Relaxed surfaces of TcMo3V4 (Pmmm)

Miller indices refer to the conventional cell with roughly a = 4.8 Å, b = 4.8 Å, c = 5.0 Å. A slab's termination, or an adsorbate's site, needn't be the most stable one. Unless it was free, the lattice is the bulk crystal's, which may come from another functional.

A (001) slab (9 Mo, 3 Tc and 12 V atoms), relaxed in r2SCAN with the first 8 atoms held:
24
Lattice="4.854 0 0 0 4.8557 0 0 0 28.117" pbc="T T F"
Tc 0 0 12.211
V 2.427 1.192 12.211
V 2.427 3.663 12.211
Mo 0 2.428 13.438
V 1.22 0 14.672
V 3.634 0 14.672
Mo 2.427 2.428 14.672
Mo 0 2.428 15.906
Tc 0 0 7.443
V 2.427 1.112 7.521
V 2.427 3.743 7.521
Mo 0 2.428 8.382
V 1.198 0 9.804
V 3.656 0 9.804
Mo 2.427 2.428 9.753
Mo 0 2.428 10.973
Tc 0 0 17.094
V 2.427 1.216 17.169
V 2.427 3.64 17.169
Mo 0 2.428 18.388
V 1.192 0 19.466
V 3.662 0 19.466
Mo 2.427 2.428 19.751
Mo 0 2.428 20.739

A (001) slab (9 Mo, 3 Tc and 12 V atoms), relaxed in r2SCAN with the first 8 atoms held:
24
Lattice="4.854 0 0 0 4.8557 0 0 0 28.1102" pbc="T T F"
Mo 0 2.428 12.211
Tc 0 0 13.438
V 2.427 1.192 13.438
V 2.427 3.663 13.438
Mo 0 2.428 14.665
V 1.22 0 15.899
V 3.634 0 15.899
Mo 2.427 2.428 15.899
Mo 0 2.428 7.389
Tc 0 0 8.42
V 2.427 1.22 8.604
V 2.427 3.636 8.604
Mo 0 2.428 9.717
V 1.208 0 10.937
V 3.646 0 10.937
Mo 2.427 2.428 11.001
Mo 0 2.428 17.155
Tc 0 0 18.331
V 2.427 1.226 18.324
V 2.427 3.629 18.324
Mo 0 2.428 19.743
V 1.277 0 20.54
V 3.576 0 20.54
Mo 2.427 2.428 20.791

A (010) slab (18 Mo, 6 Tc and 24 V atoms), relaxed in r2SCAN with the first 18 atoms held:
48
Lattice="4.854 0 0 0 9.8426 0 0 0 29.1471" pbc="T T F"
V 2.427 0 12.146
V 2.427 4.921 12.146
Tc 0 0 13.338
V 1.22 2.461 13.338
V 3.634 2.461 13.338
Tc 0 4.921 13.338
V 1.22 7.382 13.338
V 3.634 7.382 13.338
V 2.427 0 14.53
V 2.427 4.921 14.53
Mo 0 1.227 15.766
Mo 2.427 2.461 15.766
Mo 0 3.694 15.766
Mo 0 6.148 15.766
Mo 2.427 7.382 15.766
Mo 0 8.616 15.766
V 2.427 0 17.001
V 2.427 4.921 17.001
V 2.427 0 7.476
Tc 0 0 8.45
V 1.211 2.394 8.602
V 3.643 2.394 8.602
Tc 0 4.921 8.562
V 1.211 7.449 8.602
V 3.643 7.449 8.602
V 2.427 4.921 9.517
V 2.427 0 9.678
Mo 0 1.22 10.94
Mo 2.427 2.464 10.924
Mo 0 3.707 10.907
Mo 0 6.136 10.907
Mo 2.427 7.378 10.924
Mo 0 8.622 10.94
Tc 0 0 18.195
V 1.238 2.447 18.207
V 3.616 2.447 18.207
Tc 0 4.921 18.165
V 1.238 7.396 18.207
V 3.616 7.396 18.207
V 2.427 4.921 19.362
V 2.427 0 19.523
Mo 0 1.253 20.508
Mo 0 3.715 20.53
Mo 0 6.128 20.53
Mo 0 8.589 20.508
Mo 2.427 2.44 20.686
Mo 2.427 7.403 20.686
V 2.427 4.921 21.58

A (100) slab (9 Mo, 3 Tc and 12 V atoms), relaxed in r2SCAN with the first 8 atoms held:
24
Lattice="4.8557 0 0 0 4.9213 0 0 0 27.9215" pbc="T T F"
V 0 2.461 12.144
V 1.192 0 13.351
V 3.663 0 13.351
Mo 2.428 2.461 13.351
V 0 2.461 14.557
Tc 0 0 15.778
Mo 2.428 1.227 15.778
Mo 2.428 3.694 15.778
V 0 2.461 7.452
Mo 2.428 2.461 8.369
V 1.157 0 8.612
V 3.698 0 8.612
V 0 2.461 9.657
Mo 2.428 1.24 10.915
Mo 2.428 3.682 10.915
Tc 0 0 10.963
V 0 2.461 16.995
V 1.174 0 18.179
V 3.682 0 18.179
Mo 2.428 2.461 18.203
V 0 2.461 19.535
Tc 0 0 20.482
Mo 2.428 1.213 20.495
Mo 2.428 3.709 20.495

A (102) slab (30 Mo, 10 Tc and 40 V atoms), relaxed in r2SCAN:
80
Lattice="4.8557 0 0 0 21.7681 0 0 0 25.5538" pbc="T T F"
Tc 0 0.24 7.678
V 0 4.385 8.072
V 0 15.425 8.091
Mo 2.428 3.166 8.326
Mo 2.428 14.27 8.264
Mo 2.428 5.584 8.398
Mo 2.428 11.573 8.397
Mo 2.428 16.789 8.399
Mo 2.428 0.482 8.455
V 0.927 8.714 8.537
V 3.928 8.714 8.537
V 1.175 19.707 8.65
V 3.681 19.707 8.65
V 0 13.327 8.962
V 0 2.262 9.109
Tc 0 6.37 9.457
Tc 0 17.486 9.473
V 0 11.076 9.865
V 0 0.079 10.145
Mo 2.428 7.016 10.434
Mo 2.428 9.842 10.367
Mo 2.428 12.622 10.489
V 1.21 15.311 10.586
V 3.646 15.311 10.586
Mo 2.428 17.992 10.572
Mo 2.428 1.672 10.707
V 1.204 4.299 10.659
V 3.651 4.299 10.659
Mo 2.428 20.752 10.748
V 0 8.766 11.074
V 0 19.632 11.234
Tc 0 13.138 11.628
Tc 0 2.21 11.832
V 0 6.547 12.185
V 0 17.461 12.26
Mo 2.428 8.212 12.604
V 1.214 10.943 12.61
V 3.642 10.943 12.61
Mo 2.428 13.699 12.74
Mo 2.428 5.503 12.777
Mo 2.428 16.387 12.777
Mo 2.428 19.074 12.814
V 1.214 0.062 12.944
V 3.642 0.062 12.944
Mo 2.428 2.793 12.949
V 0 15.312 13.294
V 0 4.458 13.369
Tc 0 8.796 13.722
Tc 0 19.635 13.926
V 0 13.141 14.32
V 0 2.239 14.48
Mo 2.428 9.333 14.847
Mo 2.428 12.021 14.806
V 1.204 6.706 14.895
V 3.651 6.706 14.895
Mo 2.428 14.781 14.982
V 1.21 17.462 14.968
V 3.646 17.462 14.968
Mo 2.428 3.989 15.119
Mo 2.428 20.151 15.065
Mo 2.428 1.163 15.187
V 0 10.926 15.409
V 0 21.697 15.689
Tc 0 4.635 16.097
Tc 0 15.287 16.08
V 0 8.743 16.445
V 0 19.446 16.591
V 1.175 13.067 16.904
V 3.681 13.067 16.904
V 0.927 2.291 17.017
V 3.928 2.291 17.017
Mo 2.428 10.523 17.098
Mo 2.428 5.421 17.156
Mo 2.428 7.839 17.228
Mo 2.428 15.984 17.154
Mo 2.428 21.201 17.156
Mo 2.428 18.503 17.29
V 0 6.62 17.482
V 0 17.348 17.463
Tc 0 10.765 17.875

A (011) slab (9 Mo, 3 Tc and 12 V atoms), relaxed in r2SCAN with the first 8 atoms held:
24
Lattice="4.854 0 0 0 6.9135 0 0 0 24.0876" pbc="T T F"
Mo 0 4.242 10.746
V 2.427 5.983 10.764
Mo 2.427 3.364 11.613
Tc 0 6.821 11.613
V 2.427 0.745 12.462
Mo 0 2.486 12.479
V 1.22 5.069 13.341
V 3.634 5.069 13.341
Mo 0 1.185 7.444
V 2.427 2.155 7.556
Mo 2.427 6.758 8.11
Tc 0 3.448 8.172
V 2.427 4.169 9.028
Mo 0 6.047 8.975
V 1.227 1.617 9.934
V 3.627 1.617 9.934
V 2.427 2.535 14.126
Mo 0 0.74 14.247
Tc 0 3.405 15.124
Mo 2.427 6.743 15.083
V 2.427 4.328 15.833
Mo 0 5.784 15.9
V 1.486 1.848 16.565
V 3.368 1.848 16.565

A (101) slab (9 Mo, 3 Tc and 12 V atoms), relaxed in r2SCAN with the first 8 atoms held:
24
Lattice="4.8557 0 0 0 6.9123 0 0 0 24.0812" pbc="T T F"
V 0 4.399 10.748
Mo 2.428 6.134 10.746
Tc 0 0.095 11.607
Mo 2.428 3.551 11.607
Mo 2.428 0.969 12.469
V 0 2.704 12.466
V 1.192 5.303 13.335
V 3.663 5.303 13.335
Mo 2.428 2.222 7.439
V 0 1.356 7.604
Mo 2.428 6.863 8.053
Tc 0 3.631 8.209
Mo 2.428 4.307 8.967
V 0 6.212 9.06
V 1.206 1.792 9.934
V 3.65 1.792 9.934
V 0 0.912 14.129
Mo 2.428 2.729 14.242
Tc 0 3.655 15.031
Mo 2.428 0.05 15.148
Mo 2.428 4.555 15.89
V 0 6.023 15.851
V 0.934 1.699 16.549
V 3.922 1.699 16.549

A (012) slab (30 Mo, 10 Tc and 40 V atoms), relaxed in r2SCAN:
80
Lattice="9.7079 0 0 0 10.8871 0 0 0 25.5546" pbc="T T F"
Mo 2.427 0.777 7.483
V 2.427 7.46 8.045
V 7.281 7.631 8.104
Mo 0.086 0.471 8.35
Mo 4.768 0.471 8.35
Mo 4.858 6.147 8.373
Mo 9.704 6.147 8.373
Tc 0.051 8.646 8.418
Tc 4.803 8.646 8.418
V 1.329 3.036 8.565
V 3.525 3.036 8.565
V 6.076 3.029 8.654
V 8.486 3.029 8.654
V 7.281 9.533 8.934
V 2.427 9.636 9.041
Mo 7.281 5.362 9.329
Mo 2.427 5.37 9.423
V 7.281 0.924 9.944
V 2.427 0.958 10.113
Mo 4.863 4.855 10.51
Mo 9.698 4.855 10.51
Tc 4.863 2.077 10.627
Tc 9.699 2.077 10.627
V 1.222 7.532 10.613
V 3.632 7.532 10.613
V 6.07 7.53 10.613
V 8.492 7.53 10.613
Mo 0.011 10.271 10.576
Mo 4.843 10.271 10.576
V 7.281 3.169 11.128
V 2.427 3.173 11.158
Mo 7.281 9.714 11.66
Mo 2.427 9.679 11.755
V 7.281 5.392 12.186
V 2.427 5.369 12.253
Mo 0.006 3.754 12.737
Mo 4.848 3.754 12.737
V 1.207 0.995 12.782
V 3.647 0.995 12.782
V 6.061 0.994 12.773
V 8.501 0.994 12.773
Tc 0 6.438 12.777
Tc 4.854 6.438 12.777
Mo 4.86 9.122 12.817
Mo 9.701 9.122 12.817
V 7.281 7.507 13.302
V 2.427 7.484 13.369
Mo 7.281 3.197 13.799
Mo 2.427 3.162 13.894
V 2.427 9.707 14.426
V 7.281 9.703 14.396
V 1.216 5.346 14.942
V 3.638 5.346 14.942
V 6.076 5.344 14.941
V 8.485 5.344 14.941
Tc 0.009 10.799 14.927
Tc 4.845 10.799 14.927
Mo 4.865 2.605 14.978
Mo 9.697 2.605 14.978
Mo 0.01 8.021 15.044
Mo 4.844 8.021 15.044
V 7.281 1.031 15.442
V 2.427 1.065 15.611
Mo 7.281 7.506 16.132
Mo 2.427 7.514 16.225
V 7.281 3.24 16.514
V 2.427 3.343 16.621
V 1.222 9.847 16.901
V 3.632 9.847 16.901
V 6.183 9.84 16.99
V 8.379 9.84 16.99
Tc 4.905 4.23 17.137
Tc 9.657 4.23 17.137
Mo 4.94 1.518 17.205
Mo 9.622 1.518 17.205
Mo 0.004 6.729 17.182
Mo 4.85 6.729 17.182
V 2.427 5.245 17.451
V 7.281 5.416 17.51
Mo 7.281 1.212 18.072

A (021) slab (30 Mo, 10 Tc and 40 V atoms), relaxed in r2SCAN:
80
Lattice="4.854 0 0 0 21.9504 0 0 0 25.4665" pbc="T T F"
Tc 0 0.04 7.57
Mo 0 4.523 7.921
Mo 0 15.556 7.983
Mo 2.427 3.239 8.303
Mo 2.427 14.345 8.261
V 2.427 0.466 8.434
V 2.427 5.756 8.452
V 1.362 8.488 8.512
V 3.492 8.488 8.512
V 2.427 11.562 8.512
V 2.427 16.926 8.52
V 1.197 19.802 8.596
V 3.657 19.802 8.596
Mo 0 2.267 8.927
Mo 0 13.299 8.906
Tc 0 6.456 9.415
Tc 0 17.57 9.453
Mo 0 11.009 9.823
Mo 0 0.046 10.079
Mo 2.427 9.831 10.468
V 2.427 12.655 10.475
V 1.235 15.342 10.542
V 3.619 15.342 10.542
V 2.427 18.045 10.55
V 2.427 1.593 10.625
V 1.228 4.282 10.572
V 3.626 4.282 10.572
V 2.427 6.974 10.567
Mo 2.427 20.827 10.682
Mo 0 8.738 11.023
Mo 0 19.724 11.207
Tc 0 13.118 11.57
Tc 0 2.139 11.717
Mo 0 6.535 12.168
Mo 0 17.513 12.222
V 1.217 10.921 12.626
V 3.636 10.921 12.626
Mo 2.427 5.429 12.733
V 2.427 8.204 12.71
V 2.427 13.671 12.653
Mo 2.427 16.404 12.733
V 2.427 2.654 12.757
V 2.427 19.138 12.813
V 1.217 21.888 12.84
V 3.636 21.888 12.84
Mo 0 15.295 13.245
Mo 0 4.323 13.298
Tc 0 8.719 13.75
Tc 0 19.69 13.897
Mo 0 13.084 14.26
Mo 0 2.121 14.443
V 2.427 9.265 14.841
Mo 2.427 11.981 14.785
V 2.427 3.885 14.899
V 1.228 6.576 14.895
V 3.626 6.576 14.895
V 2.427 14.763 14.917
V 1.235 17.467 14.924
V 3.619 17.467 14.924
Mo 2.427 1.028 14.999
V 2.427 20.154 14.991
Mo 0 10.812 15.388
Mo 0 21.8 15.644
Tc 0 15.239 16.014
Tc 0 4.402 16.052
Mo 0 8.591 16.539
Mo 0 19.51 16.561
V 1.197 13.007 16.87
V 3.657 13.007 16.87
V 2.427 15.882 16.946
V 1.362 2.37 16.954
V 3.492 2.37 16.954
V 2.427 5.102 17.014
V 2.427 10.392 17.033
V 2.427 21.247 16.955
Mo 2.427 7.619 17.163
Mo 2.427 18.464 17.206
Mo 0 6.335 17.546
Mo 0 17.253 17.483
Tc 0 10.819 17.896

A (120) slab (30 Mo, 10 Tc and 40 V atoms), relaxed in r2SCAN:
80
Lattice="9.8426 0 0 0 10.8546 0 0 0 25.4369" pbc="T T F"
Mo 2.461 0.64 7.53
V 2.461 7.432 7.973
V 7.382 7.716 8.031
V 0.155 0.462 8.431
V 4.766 0.462 8.431
V -0.001 6.233 8.42
V 4.922 6.233 8.42
Tc 0.058 8.665 8.357
Tc 4.864 8.665 8.357
Mo 1.247 3.106 8.458
Mo 3.674 3.106 8.458
Mo 6.165 3.174 8.481
Mo 8.599 3.174 8.481
V 7.382 9.64 8.908
V 2.461 9.636 9.049
Mo 7.382 5.44 9.304
Mo 2.461 5.395 9.362
V 7.382 0.981 9.919
V 2.461 1.028 10.07
Tc 4.924 2.153 10.548
Tc 9.84 2.153 10.548
V 4.939 4.914 10.487
V 9.825 4.914 10.487
Mo 1.234 7.58 10.601
Mo 3.687 7.58 10.601
Mo 6.144 7.603 10.582
Mo 8.62 7.603 10.582
V 0.02 10.308 10.563
V 4.901 10.308 10.563
V 7.382 3.259 11.038
V 2.461 3.267 11.081
Mo 7.382 9.774 11.622
Mo 2.461 9.74 11.724
V 7.382 5.431 12.115
V 2.461 5.41 12.177
V 0.008 3.817 12.642
V 4.914 3.817 12.642
Mo 1.223 1.086 12.734
Mo 3.698 1.086 12.734
Mo 6.144 1.08 12.703
Mo 8.62 1.08 12.703
Tc 0 6.51 12.718
Tc 4.921 6.51 12.718
V 4.929 9.204 12.795
V 9.835 9.204 12.795
V 2.461 7.589 13.321
V 7.382 7.61 13.26
Mo 7.382 3.281 13.713
Mo 2.461 3.246 13.815
V 2.461 9.762 14.399
V 7.382 9.754 14.356
Mo 6.155 5.441 14.836
Mo 8.609 5.441 14.836
Tc 0.002 0.013 14.888
Tc 4.919 0.013 14.888
V 4.941 2.713 14.874
V 9.822 2.713 14.874
Mo 1.222 5.418 14.855
Mo 3.699 5.418 14.855
V 0.018 8.107 14.95
V 4.903 8.107 14.95
V 7.382 1.138 15.367
V 2.461 1.185 15.517
Mo 2.461 7.58 16.133
Mo 7.382 7.625 16.075
V 7.382 3.385 16.388
V 2.461 3.38 16.529
V 5.076 1.704 17.006
V 9.688 1.704 17.006
V 0.001 6.788 17.017
V 4.921 6.788 17.017
Mo 1.243 9.846 16.956
Mo 3.678 9.846 16.956
Mo 6.168 9.915 16.979
Mo 8.595 9.915 16.979
Tc 4.979 4.356 17.08
Tc 9.785 4.356 17.08
V 2.461 5.305 17.406
V 7.382 5.588 17.464
Mo 7.382 1.526 17.907

A (201) slab (30 Mo, 10 Tc and 40 V atoms), relaxed in r2SCAN:
80
Lattice="4.8557 0 0 0 21.9489 0 0 0 25.4634" pbc="T T F"
Mo 2.428 1.049 7.462
Mo 2.428 18.552 7.899
Mo 2.428 7.606 7.972
V 0 0.643 8.427
Tc 0 8.77 8.434
V 0 17.297 8.422
Tc 0 19.744 8.429
V 0 6.252 8.502
V 1.08 14.417 8.548
V 3.776 14.417 8.548
V 1.258 3.208 8.572
V 3.597 3.208 8.572
V 0 11.625 8.565
Mo 2.428 9.812 8.896
Mo 2.428 20.789 8.89
Mo 2.428 5.538 9.392
Mo 2.428 16.566 9.364
Mo 2.428 12.084 9.869
Mo 2.428 1.066 10.041
V 0 5.06 10.509
V 0 10.473 10.52
V 0 16.081 10.545
Tc 0 2.247 10.631
V 1.195 7.748 10.576
V 3.661 7.748 10.576
Tc 0 13.25 10.568
V 1.199 18.743 10.569
V 3.657 18.743 10.569
V 0 21.494 10.609
Mo 2.428 14.334 11.057
Mo 2.428 3.349 11.162
Mo 2.428 9.978 11.595
Mo 2.428 20.915 11.683
Mo 2.428 5.578 12.193
Mo 2.428 16.554 12.169
V 0 3.955 12.726
Tc 0 6.681 12.732
V 0 9.406 12.738
V 1.197 12.167 12.678
V 3.658 12.167 12.678
V 0 14.911 12.708
Tc 0 17.655 12.732
V 1.197 1.194 12.785
V 3.658 1.194 12.785
V 0 20.399 12.756
Mo 2.428 7.783 13.27
Mo 2.428 18.756 13.294
Mo 2.428 14.395 13.78
Mo 2.428 3.384 13.869
Mo 2.428 10.012 14.302
Mo 2.428 20.976 14.406
Tc 0 11.114 14.833
Tc 0 0.111 14.896
V 0 2.889 14.944
V 1.195 5.613 14.887
V 3.661 5.613 14.887
V 0 13.816 14.854
V 1.199 16.567 14.895
V 3.657 16.567 14.895
V 0 19.23 14.919
V 0 8.301 14.954
Mo 2.428 12.295 15.422
Mo 2.428 1.278 15.594
Mo 2.428 7.823 16.072
Mo 2.428 18.744 16.099
Mo 2.428 3.549 16.568
Mo 2.428 14.521 16.573
V 0 1.736 16.899
V 1.258 10.153 16.891
V 3.597 10.153 16.891
V 1.08 20.893 16.915
V 3.776 20.893 16.915
Tc 0 4.592 17.029
V 0 7.109 16.962
V 0 12.718 17.037
Tc 0 15.566 17.034
V 0 18.013 17.042
Mo 2.428 5.756 17.492
Mo 2.428 16.758 17.565
Mo 2.428 12.312 18.001

A (121) slab (18 Mo, 6 Tc and 24 V atoms), relaxed in r2SCAN:
48
Lattice="6.9123 0 0 0.0952 8.4468 0 0 0 25.5035" pbc="T T F"
V 1.478 2.238 7.511
Mo 5.823 6.031 7.495
Mo 3.596 7.065 7.723
Tc 3.586 3.058 7.798
V 1.99 5.03 7.91
V 5.141 0.701 7.958
Mo 0.855 7.578 8.277
V 6.323 3.553 8.376
Mo 2.587 0.682 9.217
V 4.467 4.961 9.363
Mo 0.046 1.459 9.648
V 1.852 3.627 9.829
Tc 0.142 5.687 9.832
V 5.274 7.753 9.807
Mo 4.349 2.143 10.248
V 2.75 6.412 10.253
V 0.993 7.816 11.241
Mo 6.144 3.534 11.279
Tc 3.504 0.069 11.743
V 5.315 6.401 11.741
V 1.782 2.129 11.76
Mo 3.578 4.257 11.796
V 6.119 0.763 12.234
Mo 0.982 4.951 12.275
Mo 2.713 6.396 13.228
V 4.392 2.137 13.269
V 1.817 0.771 13.744
Mo 0.116 7.09 13.708
Tc 0.095 2.832 13.76
V 5.292 4.946 13.763
Mo 4.463 7.813 14.225
V 2.701 3.532 14.262
Mo 6.162 0.758 15.255
V 0.945 4.936 15.251
V 5.332 3.594 15.696
Tc 3.552 5.66 15.672
V 1.843 7.721 15.674
Mo 3.553 1.441 15.856
V 6.139 6.387 16.141
Mo 1.012 2.219 16.287
V 4.284 7.794 17.128
Mo 2.839 3.77 17.227
V 5.37 2.199 17.546
V 1.704 6.317 17.594
Tc 0.108 8.289 17.705
Mo 0.099 4.283 17.781
V 2.121 0.663 17.993
Mo 4.784 5.316 18.008

A (110) slab (9 Mo, 3 Tc and 12 V atoms), relaxed in r2SCAN with the first 8 atoms held:
24
Lattice="4.9213 0 0 0 6.8658 0 0 0 24.0356" pbc="T T F"
Mo 1.227 1.715 10.723
Mo 3.694 1.715 10.723
V 0 4.304 11.566
V 2.461 6.001 11.576
Mo 2.461 3.43 12.439
Tc 0 6.863 12.439
V 2.461 0.86 13.302
V 0 2.557 13.313
Mo 1.22 5.126 7.433
Mo 3.701 5.126 7.433
V 0 0.874 8.216
V 2.461 2.602 8.223
Mo 2.461 0.035 8.944
Tc 0 3.393 8.972
V 2.461 4.29 9.864
V 0 6.008 9.874
Mo 1.233 5.161 14.104
Mo 3.688 5.161 14.104
V 0 0.825 15.009
V 2.461 2.597 15.019
Tc 0 3.326 15.89
Mo 2.461 0.086 15.989
V 2.461 4.666 16.52
V 0 5.585 16.484

A (211) slab (18 Mo, 6 Tc and 24 V atoms), relaxed in r2SCAN:
48
Lattice="6.9135 0 0 -0.0928 8.4469 0 0 0 25.5071" pbc="T T F"
V 1.346 2.058 7.51
Mo 5.633 6.577 7.503
Mo 3.551 1.231 7.696
Tc 3.43 5.563 7.868
V 1.893 7.7 7.907
V 5.188 3.514 7.982
Mo 0.653 5.059 8.226
V 6.252 0.77 8.407
Mo 2.507 3.534 9.231
V 4.316 7.741 9.348
Tc -0.001 2.765 9.719
V 1.83 0.622 9.806
V 5.154 4.903 9.827
Mo -0.002 6.99 9.782
Mo 4.297 2.076 10.236
V 2.626 6.29 10.253
Mo 6.086 0.68 11.268
V 0.837 4.858 11.26
V 1.737 2.068 11.746
Mo 3.446 4.155 11.75
V 5.173 6.292 11.769
Tc 3.428 8.413 11.787
V 6.072 3.472 12.248
Mo 0.848 7.711 12.275
Mo 2.563 6.275 13.232
V 4.345 2.067 13.259
Tc -0.018 5.573 13.72
V 5.151 7.694 13.738
Mo 0.057 1.385 13.757
V 1.766 3.471 13.761
V 2.666 0.682 14.247
Mo 4.331 4.86 14.239
Mo 6.12 3.463 15.271
V 0.785 7.696 15.254
V 5.263 0.636 15.68
V 1.673 4.917 15.701
Mo 3.412 6.996 15.725
Tc 3.504 2.775 15.788
V 6.008 6.245 16.16
Mo 0.996 2.005 16.276
V 4.165 4.769 17.1
Mo 2.85 0.48 17.282
V 5.228 2.025 17.525
V 1.517 6.286 17.6
Tc -0.02 8.423 17.639
Mo 6.865 4.308 17.811
V 2.157 3.481 17.997
Mo 4.691 7.409 18.004

A (112) slab (18 Mo, 6 Tc and 24 V atoms), relaxed in r2SCAN:
48
Lattice="6.8658 0 0 -0.0024 8.4474 0 0 0 25.5974" pbc="T T F"
V 5.166 6.906 7.529
Mo 3.587 1.355 7.722
V 1.21 2.521 7.664
Mo 4.946 3.38 7.806
Mo 1.874 7.718 7.828
Tc 3.331 5.627 7.921
V 6.04 0.92 8.412
V 0.665 5.055 8.435
V 2.531 3.576 9.358
V 4.252 7.829 9.468
Mo -0.002 7.1 9.662
Mo 1.749 0.75 9.776
Tc 6.845 2.868 9.836
Mo 5.13 4.924 9.759
V 4.269 2.132 10.319
V 2.537 6.37 10.337
V 6.016 0.762 11.293
V 0.832 5.014 11.308
Tc 3.428 0.078 11.832
Mo 1.711 2.181 11.799
Mo 3.431 4.316 11.797
Mo 5.157 6.421 11.784
V 5.997 3.579 12.299
V 0.868 7.801 12.285
V 4.303 2.232 13.298
V 2.564 6.458 13.313
Mo 0.003 1.495 13.8
Mo 1.723 3.63 13.799
Tc 0.006 5.733 13.765
Mo 5.14 7.837 13.814
V 2.602 0.797 14.289
V 4.284 5.049 14.305
V 6.031 3.679 15.278
V 0.895 7.889 15.261
Mo 5.17 0.887 15.839
Tc 3.454 2.943 15.762
Mo 1.685 5.061 15.821
Mo 3.433 7.158 15.936
V 6.046 6.43 16.129
V 0.903 2.235 16.239
V 2.769 0.756 17.163
V 4.26 4.891 17.186
Tc 0.103 0.184 17.677
Mo 5.354 2.431 17.791
Mo 1.558 6.54 17.77
V 2.224 3.291 17.933
Mo 6.713 4.456 17.875
V 5.131 7.352 18.069

A (111) slab (24 Mo, 8 Tc and 32 V atoms), relaxed in r2SCAN:
64
Lattice="6.9123 0 0 0.0952 11.9198 0 0 0 25.8422" pbc="T T F"
Tc 6.685 0.314 7.651
Mo 2.54 3.342 8.046
Mo 5.855 9.372 8.105
V 2.795 0.726 8.196
V 5.248 2.285 8.173
V 6.24 6.409 8.245
V 1.569 8.145 8.299
Mo 0.158 3.992 8.603
Mo 3.573 10.01 8.616
Mo 4.356 4.476 9.324
Mo 0.906 10.482 9.327
V 5.213 0.053 9.446
V 0.849 1.528 9.401
V 1.825 5.94 9.448
V 4.463 7.521 9.453
Tc 0.117 7.964 10.145
Tc 3.519 2.042 10.165
V 1.778 3.975 10.827
Mo 6.138 5.439 10.807
V 2.749 8.506 10.767
Mo 2.723 11.451 10.775
V 6.119 2.558 10.852
V 5.298 9.931 10.851
Mo 0.064 0.014 11.521
Mo 3.563 5.997 11.459
Mo 4.376 0.53 12.226
V 1.796 2.043 12.222
V 4.388 3.513 12.214
Mo 0.971 6.473 12.236
V 5.332 8.003 12.214
V 1.006 9.455 12.215
Tc 0.092 4 12.941
Tc 3.602 9.975 12.902
V 1.803 0.013 13.621
Mo 6.136 1.525 13.616
V 2.688 4.52 13.627
V 5.274 5.972 13.628
Mo 2.723 7.502 13.607
V 6.219 10.463 13.629
Mo 3.535 2.041 14.321
Mo 0.131 7.978 14.383
V 5.309 4.044 14.991
Mo 4.468 8.536 15.035
V 1.917 10.001 15.015
V 4.488 11.418 14.99
Mo 0.971 2.524 15.067
V 0.945 5.469 15.075
Tc 0.08 0.014 15.678
Tc 3.577 6.011 15.697
V 2.751 0.528 16.441
V 5.299 2.002 16.396
V 6.144 6.454 16.389
V 1.869 8.036 16.394
Mo 2.788 3.493 16.515
Mo 6.25 9.499 16.518
Mo 0.122 3.965 17.226
Mo 3.537 9.983 17.239
V 2.125 5.83 17.544
V 0.804 1.329 17.646
V 4.367 7.566 17.597
Mo 4.751 4.603 17.738
V 5.359 11.691 17.669
Mo 1.154 10.634 17.796
Tc 3.826 1.742 18.191
